Relaxed structures from a DFT study of W(CO)6 adsorbed on β-Si3N4(0001) with 6.0 F and 6.0 NH per nm²

They can include metastable forms and reference structures, such as a clean host or a free molecule. Learned potentials proposed many of the starting structures, and made any amorphous part.

A slab (C6F9H27N60O6Si45W), relaxed in r2SCAN+rVV10 with the first 60 atoms held:
154
Lattice="13.1581 0 0 -6.5791 11.3953 0 0 0 29" pbc="T T F"
H 10.907 0.976 5
H 6.859 1.361 5
H 1.971 1.461 5
H 4.328 4.775 5
H 0.28 5.159 5
H 8.55 5.26 5
H -2.251 8.573 5
H 6.859 8.957 5
H 1.971 9.058 5
H 4.546 1.866 5.36
H -0.657 2.727 5.36
H 9.268 3.005 5.359
H -2.033 5.664 5.36
H 5.922 6.525 5.36
H 2.689 6.803 5.359
H 4.546 9.463 5.36
H -0.657 10.323 5.36
H -3.89 10.602 5.359
N 8.772 0 6.197
Si 10.487 0.212 6.197
Si 7.731 1.379 6.197
Si 1.52 2.207 6.197
N -0.203 2.392 6.197
N 4.609 2.426 6.197
N 8.752 2.779 6.197
N 2.193 3.798 6.197
Si 3.908 4.011 6.197
Si 1.152 5.177 6.197
Si 8.099 6.006 6.197
N -1.97 6.225 6.197
N 6.376 6.191 6.197
N 2.173 6.577 6.197
N -4.386 7.597 6.197
Si -2.672 7.809 6.197
Si 7.731 8.975 6.197
Si 1.52 9.804 6.197
N -0.203 9.989 6.197
N 4.609 10.023 6.197
N -4.406 10.375 6.197
N 4.386 0 7.649
N 10.985 1.02 7.649
N 1.97 1.372 7.649
N 6.782 1.406 7.649
Si 5.059 1.591 7.649
Si -1.152 2.42 7.649
Si 9.251 3.586 7.649
N -2.193 3.799 7.649
N 4.406 4.818 7.649
N 0.203 5.205 7.649
N 8.549 5.171 7.649
Si -1.52 5.389 7.649
Si 5.427 6.218 7.649
Si 2.672 7.384 7.649
N 4.386 7.597 7.649
N -2.173 8.617 7.649
N 1.97 8.969 7.649
N 6.782 9.003 7.649
Si 5.059 9.188 7.649
Si -1.152 10.017 7.649
Si -3.908 11.183 7.649
N 8.772 0 9.104
Si 10.489 0.202 9.093
Si 7.739 1.386 9.093
Si 1.51 2.211 9.092
N -0.218 2.386 9.104
N 4.622 2.417 9.104
N 8.755 2.795 9.104
N 2.193 3.798 9.103
Si 3.909 4 9.092
Si 1.159 5.184 9.092
Si 8.089 6.009 9.093
N -1.958 6.215 9.104
N 6.361 6.185 9.104
N 2.175 6.593 9.104
N -4.386 7.597 9.107
Si -2.669 7.799 9.093
Si 7.738 8.982 9.093
Si 1.509 9.808 9.093
N -0.219 9.983 9.105
N 4.622 10.013 9.105
N -4.403 10.391 9.104
N 10.951 1.027 10.537
N 1.995 1.399 10.536
N 6.794 1.373 10.537
N 4.369 4.827 10.536
N 0.214 5.169 10.536
N 8.577 5.198 10.538
N -2.211 8.627 10.538
N 1.993 8.995 10.537
N 6.792 8.965 10.538
Si 5.077 1.59 10.571
Si -1.161 2.405 10.571
Si 9.245 3.602 10.571
Si -1.502 5.386 10.569
Si 5.416 6.205 10.569
Si 2.663 7.4 10.571
Si 5.076 9.184 10.571
Si -1.163 10.004 10.571
Si -3.913 11.2 10.57
N 4.387 0.002 10.671
N -2.192 3.797 10.671
N 4.384 7.597 10.671
N -0.141 2.352 11.946
N 4.612 2.501 11.946
N 8.689 2.745 11.947
N 6.436 6.152 11.941
N -1.967 6.296 11.941
N 2.107 6.543 11.946
N -0.143 9.951 11.947
N 4.612 10.095 11.947
N -4.469 10.342 11.941
Si 10.465 0.229 11.982
Si 7.728 1.352 11.982
Si 1.547 2.218 11.981
Si 3.885 4.029 11.981
Si 1.147 5.149 11.981
Si 8.12 6.016 11.982
Si -2.692 7.823 11.982
Si 7.729 8.951 11.982
Si 1.544 9.815 11.982
N 8.772 0 12.135
N 2.193 3.798 12.133
N -4.386 7.597 12.147
H 4.629 1.974 12.811
H -0.605 2.601 12.811
H 9.141 3.021 12.81
H -1.907 5.791 12.817
H 5.969 6.353 12.817
H 2.555 6.821 12.81
H 4.624 9.566 12.81
H -0.607 10.204 12.81
H -4.061 10.646 12.817
F 10.923 1.071 13.256
F 6.769 1.328 13.256
F 2.047 1.399 13.253
F 4.344 4.872 13.253
F 0.188 5.125 13.253
F 8.605 5.198 13.264
F -2.225 8.652 13.264
F 6.777 8.94 13.264
F 2.044 8.997 13.256
O -2.259 6.03 15.068
O 6.36 6.532 15.074
O -4.096 10.214 15.072
C -3.027 6.598 15.698
C 7.236 6.914 15.701
C -4.201 9.263 15.7
W -4.382 7.591 16.863
C 8.603 5.925 18.045
C -2.85 8.272 18.044
C 7.422 8.575 18.047
O 8.508 4.995 18.702
O -1.997 8.653 18.701
O 6.665 9.123 18.704

A slab (C6F9H27N60O6Si45W), relaxed in r2SCAN+rVV10 with the first 60 atoms held:
154
Lattice="13.1581 0 0 -6.5791 11.3953 0 0 0 29" pbc="T T F"
H 10.907 0.976 5
H 6.859 1.361 5
H 1.971 1.461 5
H 4.328 4.775 5
H 0.28 5.159 5
H 8.55 5.26 5
H -2.251 8.573 5
H 6.859 8.957 5
H 1.971 9.058 5
H 4.546 1.866 5.36
H -0.657 2.727 5.36
H 9.268 3.005 5.359
H -2.033 5.664 5.36
H 5.922 6.525 5.36
H 2.689 6.803 5.359
H 4.546 9.463 5.36
H -0.657 10.323 5.36
H -3.89 10.602 5.359
N 8.772 0 6.197
Si 10.487 0.212 6.197
Si 7.731 1.379 6.197
Si 1.52 2.207 6.197
N -0.203 2.392 6.197
N 4.609 2.426 6.197
N 8.752 2.779 6.197
N 2.193 3.798 6.197
Si 3.908 4.011 6.197
Si 1.152 5.177 6.197
Si 8.099 6.006 6.197
N -1.97 6.225 6.197
N 6.376 6.191 6.197
N 2.173 6.577 6.197
N -4.386 7.597 6.197
Si -2.672 7.809 6.197
Si 7.731 8.975 6.197
Si 1.52 9.804 6.197
N -0.203 9.989 6.197
N 4.609 10.023 6.197
N -4.406 10.375 6.197
N 4.386 0 7.649
N 10.985 1.02 7.649
N 1.97 1.372 7.649
N 6.782 1.406 7.649
Si 5.059 1.591 7.649
Si -1.152 2.42 7.649
Si 9.251 3.586 7.649
N -2.193 3.799 7.649
N 4.406 4.818 7.649
N 0.203 5.205 7.649
N 8.549 5.171 7.649
Si -1.52 5.389 7.649
Si 5.427 6.218 7.649
Si 2.672 7.384 7.649
N 4.386 7.597 7.649
N -2.173 8.617 7.649
N 1.97 8.969 7.649
N 6.782 9.003 7.649
Si 5.059 9.188 7.649
Si -1.152 10.017 7.649
Si -3.908 11.183 7.649
N 8.771 -0.001 9.104
Si 10.488 0.201 9.092
Si 7.738 1.385 9.092
Si 1.509 2.21 9.093
N -0.219 2.386 9.104
N 4.621 2.417 9.103
N 8.754 2.793 9.104
N 2.193 3.798 9.103
Si 3.909 4 9.092
Si 1.16 5.184 9.092
Si 8.089 6.011 9.092
N -1.959 6.215 9.103
N 6.36 6.186 9.105
N 2.178 6.592 9.105
N -4.386 7.598 9.103
Si -2.67 7.8 9.093
Si 7.739 8.983 9.093
Si 1.509 9.807 9.093
N -0.219 9.984 9.105
N 4.621 10.012 9.105
N -4.404 10.392 9.104
N 10.947 1.028 10.536
N 1.99 1.396 10.538
N 6.792 1.372 10.536
N 4.372 4.826 10.537
N 0.212 5.169 10.534
N 8.574 5.198 10.534
N -2.207 8.624 10.537
N 1.993 8.995 10.538
N 6.794 8.973 10.539
Si 5.076 1.588 10.568
Si -1.166 2.405 10.569
Si 9.242 3.603 10.569
Si -1.504 5.385 10.567
Si 5.42 6.204 10.574
Si 2.665 7.4 10.572
Si 5.077 9.186 10.572
Si -1.163 10.003 10.572
Si -3.915 11.198 10.572
N 4.385 0.001 10.67
N 10.963 3.797 10.668
N 4.388 7.596 10.677
N -0.148 2.353 11.945
N 4.609 2.5 11.944
N 8.684 2.747 11.945
N 6.441 6.142 11.949
N -1.969 6.292 11.941
N 2.107 6.541 11.946
N -0.145 9.954 11.948
N 4.612 10.098 11.947
Si 10.463 0.23 11.982
Si 7.728 1.351 11.979
Si 1.537 2.218 11.979
Si 3.878 4.027 11.976
Si 1.143 5.149 11.98
Si 8.13 6.016 11.98
Si -2.691 7.821 11.981
Si 7.731 8.95 11.983
Si 1.541 9.815 11.983
N -4.462 10.341 11.95
N 8.771 0 12.133
N 2.188 3.797 12.124
N -4.385 7.598 12.131
H 4.58 1.949 12.792
H -0.613 2.598 12.811
H 9.103 3.049 12.816
H -1.942 5.77 12.807
H 5.978 6.385 12.817
H 2.538 6.83 12.815
H 4.64 9.575 12.813
H -0.616 10.207 12.809
H -3.965 10.583 12.799
F 8.655 5.201 13.245
F 10.921 1.071 13.257
F 6.776 1.329 13.261
F 2.03 1.411 13.265
F 4.326 4.867 13.259
F 0.183 5.125 13.251
F -2.225 8.643 13.261
F 6.769 8.923 13.255
F 2.043 8.997 13.256
O -2.229 11.329 14.284
O 6.616 3.877 14.89
C 4.412 0.734 15.106
O 2.057 3.763 15.4
C 5.861 3.249 15.472
C 2.95 3.175 15.801
W 4.539 2.131 16.576
C 6.122 1.101 17.369
C 3.238 1.026 17.708
O 7.007 0.525 17.805
C 4.679 3.51 18.092
O 2.512 0.409 18.338
O 4.757 4.271 18.939

A slab (C6F9H27N60O6Si45W), relaxed in r2SCAN+rVV10 with the first 60 atoms held:
154
Lattice="13.1581 0 0 -6.5791 11.3953 0 0 0 29" pbc="T T F"
H 10.907 0.976 5
H 6.859 1.361 5
H 1.971 1.461 5
H 4.328 4.775 5
H 0.28 5.159 5
H 8.55 5.26 5
H -2.251 8.573 5
H 6.859 8.957 5
H 1.971 9.058 5
H 4.546 1.866 5.36
H -0.657 2.727 5.36
H 9.268 3.005 5.359
H -2.033 5.664 5.36
H 5.922 6.525 5.36
H 2.689 6.803 5.359
H 4.546 9.463 5.36
H -0.657 10.323 5.36
H -3.89 10.602 5.359
N 8.772 0 6.197
Si 10.487 0.212 6.197
Si 7.731 1.379 6.197
Si 1.52 2.207 6.197
N -0.203 2.392 6.197
N 4.609 2.426 6.197
N 8.752 2.779 6.197
N 2.193 3.798 6.197
Si 3.908 4.011 6.197
Si 1.152 5.177 6.197
Si 8.099 6.006 6.197
N -1.97 6.225 6.197
N 6.376 6.191 6.197
N 2.173 6.577 6.197
N -4.386 7.597 6.197
Si -2.672 7.809 6.197
Si 7.731 8.975 6.197
Si 1.52 9.804 6.197
N -0.203 9.989 6.197
N 4.609 10.023 6.197
N -4.406 10.375 6.197
N 4.386 0 7.649
N 10.985 1.02 7.649
N 1.97 1.372 7.649
N 6.782 1.406 7.649
Si 5.059 1.591 7.649
Si -1.152 2.42 7.649
Si 9.251 3.586 7.649
N -2.193 3.799 7.649
N 4.406 4.818 7.649
N 0.203 5.205 7.649
N 8.549 5.171 7.649
Si -1.52 5.389 7.649
Si 5.427 6.218 7.649
Si 2.672 7.384 7.649
N 4.386 7.597 7.649
N -2.173 8.617 7.649
N 1.97 8.969 7.649
N 6.782 9.003 7.649
Si 5.059 9.188 7.649
Si -1.152 10.017 7.649
Si -3.908 11.183 7.649
N 8.771 -0.001 9.103
Si 10.487 0.202 9.091
Si 7.738 1.385 9.093
Si 1.51 2.211 9.092
N -0.218 2.387 9.104
N 4.621 2.415 9.105
N 8.755 2.793 9.102
N 2.194 3.798 9.104
Si 3.91 4 9.093
Si 1.161 5.184 9.092
Si 8.089 6.01 9.092
N -1.957 6.214 9.104
N 6.36 6.186 9.105
N 2.177 6.593 9.105
N -4.386 7.598 9.103
Si -2.669 7.799 9.093
Si 7.738 8.982 9.092
Si 1.509 9.807 9.093
N -0.219 9.983 9.104
N 4.62 10.012 9.105
N -4.404 10.391 9.103
N 10.948 1.029 10.533
N 1.994 1.397 10.537
N 6.792 1.373 10.537
N 4.372 4.825 10.538
N 0.215 5.168 10.536
N 8.575 5.197 10.534
N -2.204 8.622 10.538
N 1.989 8.994 10.539
N 6.792 8.97 10.537
Si 5.076 1.588 10.572
Si -1.163 2.405 10.569
Si 9.246 3.602 10.567
Si -1.501 5.385 10.569
Si 5.416 6.205 10.572
Si 2.664 7.401 10.572
Si 5.075 9.189 10.574
Si -1.162 10.003 10.572
Si -3.914 11.198 10.568
N -2.192 3.798 10.668
N 4.385 7.599 10.677
N -2.194 11.394 10.671
N -0.142 2.349 11.945
N 4.609 2.494 11.948
N 8.692 2.746 11.941
N 6.44 6.151 11.946
N -1.964 6.292 11.946
N 2.107 6.542 11.947
N 4.618 10.105 11.95
N -4.47 10.338 11.944
Si 10.461 0.235 11.98
Si 7.729 1.355 11.981
Si 1.544 2.218 11.979
Si 3.887 4.024 11.983
Si 1.148 5.148 11.982
Si 8.127 6.013 11.98
Si -2.69 7.819 11.979
Si 7.731 8.941 11.976
Si 1.541 9.817 11.983
N -0.146 9.957 11.95
N 8.77 0 12.131
N 2.193 3.797 12.133
N -4.382 7.593 12.124
H 4.625 1.959 12.809
H -0.613 2.561 12.816
H 9.132 3.029 12.807
H -1.944 5.767 12.811
H 5.974 6.379 12.815
H 2.546 6.828 12.813
H 4.641 9.583 12.817
H -0.605 10.266 12.8
H -3.973 10.584 12.791
F 10.903 1.1 13.243
F 6.784 1.347 13.26
F 2.038 1.405 13.261
F 4.345 4.867 13.256
F 0.191 5.125 13.257
F 8.627 5.193 13.251
F -2.238 8.65 13.264
F 6.779 8.908 13.259
F 2.046 8.998 13.255
O 4.449 0 14.296
O 6.468 11.383 14.866
C -2.861 11.054 15.113
O -4.292 7.503 15.412
C -5.771 11.047 15.451
C -4.24 8.572 15.811
W -4.149 10.475 16.575
C 2.51 0.974 17.349
C -2.559 9.922 17.74
O 2.553 2.034 17.773
C -5.434 9.913 18.075
O -1.673 9.617 18.393
O 7.011 9.604 18.912

A slab (C6F9H27N60O6Si45W), relaxed in r2SCAN+rVV10 with the first 60 atoms held:
154
Lattice="13.1581 0 0 -6.5791 11.3953 0 0 0 29" pbc="T T F"
H 10.907 0.976 5
H 6.859 1.361 5
H 1.971 1.461 5
H 4.328 4.775 5
H 0.28 5.159 5
H 8.55 5.26 5
H -2.251 8.573 5
H 6.859 8.957 5
H 1.971 9.058 5
H 4.546 1.866 5.36
H -0.657 2.727 5.36
H 9.268 3.005 5.359
H -2.033 5.664 5.36
H 5.922 6.525 5.36
H 2.689 6.803 5.359
H 4.546 9.463 5.36
H -0.657 10.323 5.36
H -3.89 10.602 5.359
N 8.772 0 6.197
Si 10.487 0.212 6.197
Si 7.731 1.379 6.197
Si 1.52 2.207 6.197
N -0.203 2.392 6.197
N 4.609 2.426 6.197
N 8.752 2.779 6.197
N 2.193 3.798 6.197
Si 3.908 4.011 6.197
Si 1.152 5.177 6.197
Si 8.099 6.006 6.197
N -1.97 6.225 6.197
N 6.376 6.191 6.197
N 2.173 6.577 6.197
N -4.386 7.597 6.197
Si -2.672 7.809 6.197
Si 7.731 8.975 6.197
Si 1.52 9.804 6.197
N -0.203 9.989 6.197
N 4.609 10.023 6.197
N -4.406 10.375 6.197
N 4.386 0 7.649
N 10.985 1.02 7.649
N 1.97 1.372 7.649
N 6.782 1.406 7.649
Si 5.059 1.591 7.649
Si -1.152 2.42 7.649
Si 9.251 3.586 7.649
N -2.193 3.799 7.649
N 4.406 4.818 7.649
N 0.203 5.205 7.649
N 8.549 5.171 7.649
Si -1.52 5.389 7.649
Si 5.427 6.218 7.649
Si 2.672 7.384 7.649
N 4.386 7.597 7.649
N -2.173 8.617 7.649
N 1.97 8.969 7.649
N 6.782 9.003 7.649
Si 5.059 9.188 7.649
Si -1.152 10.017 7.649
Si -3.908 11.183 7.649
N 8.772 0 9.105
Si 10.488 0.202 9.093
Si 7.739 1.386 9.093
Si 1.51 2.211 9.093
N -0.219 2.387 9.104
N 4.622 2.416 9.103
N 8.755 2.795 9.103
N 2.193 3.799 9.105
Si 3.91 4 9.093
Si 1.159 5.184 9.093
Si 8.088 6.009 9.093
N -1.958 6.214 9.104
N 6.36 6.184 9.104
N 2.176 6.593 9.104
N -4.386 7.597 9.105
Si -2.67 7.799 9.093
Si 7.738 8.982 9.093
Si 1.51 9.808 9.093
N -0.219 9.983 9.105
N 4.621 10.013 9.104
N -4.403 10.391 9.104
N 10.95 1.028 10.537
N 1.993 1.398 10.537
N 6.794 1.374 10.539
N 4.372 4.824 10.539
N 0.214 5.171 10.537
N 8.571 5.196 10.539
N -2.208 8.624 10.537
N 1.994 8.995 10.537
N 6.793 8.969 10.537
Si 5.077 1.588 10.569
Si -1.163 2.406 10.57
Si 9.244 3.603 10.569
Si -1.502 5.388 10.571
Si 5.416 6.204 10.57
Si 2.664 7.401 10.571
Si 5.076 9.185 10.57
Si -1.162 10.002 10.571
Si -3.914 11.199 10.57
N 4.386 -0.001 10.671
N -2.193 3.799 10.671
N 4.385 7.596 10.671
N -0.142 2.356 11.945
N 4.608 2.494 11.943
N 8.693 2.744 11.943
N 6.435 6.156 11.944
N -1.969 6.297 11.946
N 2.11 6.541 11.946
N -0.141 9.952 11.946
N 4.61 10.095 11.945
N -4.468 10.34 11.945
Si 10.466 0.229 11.982
Si 7.73 1.354 11.982
Si 1.544 2.217 11.982
Si 3.886 4.023 11.983
Si 1.149 5.148 11.982
Si 8.12 6.018 11.983
Si -2.695 7.826 11.982
Si 7.726 8.949 11.982
Si 1.546 9.816 11.982
N 8.773 0.001 12.137
N 2.193 3.797 12.137
N 8.771 7.597 12.137
H 4.589 1.959 12.803
H -0.61 2.588 12.812
H 9.164 2.997 12.804
H -1.942 5.773 12.812
H 5.98 6.435 12.805
H 2.55 6.828 12.812
H 4.646 9.574 12.813
H -0.609 10.189 12.812
H -4.035 10.63 12.812
F 10.932 1.068 13.254
F 6.776 1.34 13.264
F 2.038 1.393 13.254
F 4.351 4.856 13.264
F 0.19 5.128 13.257
F 8.61 5.199 13.264
F -2.233 8.666 13.257
F 6.767 8.933 13.255
F 2.042 8.996 13.257
O 4.461 2.209 15.062
O 9 2.751 15.071
O 6.264 6.413 15.084
C 5.227 2.781 15.691
C 8.119 3.125 15.697
C 6.376 5.459 15.706
W 6.571 3.783 16.86
C 6.765 2.116 18.04
C 5.031 4.434 18.046
C 7.909 4.776 18.055
O 6.871 1.189 18.698
O 4.173 4.795 18.708
O 8.654 5.328 18.722
